Relaxed structures: Fm-3m LiBr(100) on I-4 ZnAl2Se4(100)

4 cells of LiBr(100) on 1 of ZnAl2Se4(100), with [001] along [010]; the film is strained by +1.9% and −0.3% in the plane and −0.3% along its normal. The learned potential PET-MAD placed the film on the substrate, for up to three pairs of terminations. DFT then relaxed up to 6 Å on each side of the interface, with the rest of the substrate held and the rest of the film rigid, and the same atoms of each slab alone.

The strained slab of Fm-3m LiBr(100) alone (28 Br and 28 Li atoms), relaxed in r2SCAN+rVV10:
56
Lattice="5.5429 0 0 0 10.8518 0 0 0 30.24" pbc="T T F"
Br 1.453 1.475 6.951
Br 4.224 4.188 6.951
Br 1.453 6.901 6.951
Br 4.224 9.614 6.951
Li 4.222 1.476 7.181
Li 1.451 4.189 7.181
Li 4.222 6.902 7.181
Li 1.451 9.615 7.181
Li 1.452 1.477 9.654
Br 4.224 1.475 9.736
Br 1.453 4.188 9.736
Li 4.223 4.19 9.654
Li 1.452 6.903 9.654
Br 4.224 6.901 9.736
Br 1.453 9.614 9.736
Li 4.223 9.616 9.654
Br 1.451 1.476 12.406
Li 4.222 1.476 12.406
Li 1.451 4.189 12.406
Br 4.222 4.189 12.406
Br 1.451 6.902 12.406
Li 4.222 6.902 12.406
Li 1.451 9.615 12.406
Br 4.222 9.615 12.406
Li 1.451 1.476 15.12
Br 4.222 1.476 15.12
Br 1.451 4.189 15.12
Li 4.222 4.189 15.12
Li 1.451 6.902 15.12
Br 4.222 6.902 15.12
Br 1.451 9.615 15.12
Li 4.222 9.615 15.12
Br 1.451 1.476 17.833
Li 4.222 1.476 17.833
Li 1.451 4.189 17.833
Br 4.222 4.189 17.833
Br 1.451 6.902 17.833
Li 4.222 6.902 17.833
Li 1.451 9.615 17.833
Br 4.222 9.615 17.833
Br 4.223 1.474 20.504
Br 1.452 4.187 20.504
Br 4.223 6.9 20.504
Br 1.452 9.613 20.504
Li 1.466 1.482 20.585
Li 4.237 4.195 20.585
Li 1.466 6.908 20.585
Li 4.237 9.621 20.585
Li 4.224 1.479 23.059
Li 1.453 4.192 23.059
Li 4.224 6.905 23.059
Li 1.453 9.618 23.059
Br 1.453 1.475 23.289
Br 4.225 4.188 23.289
Br 1.453 6.901 23.289
Br 4.225 9.614 23.289
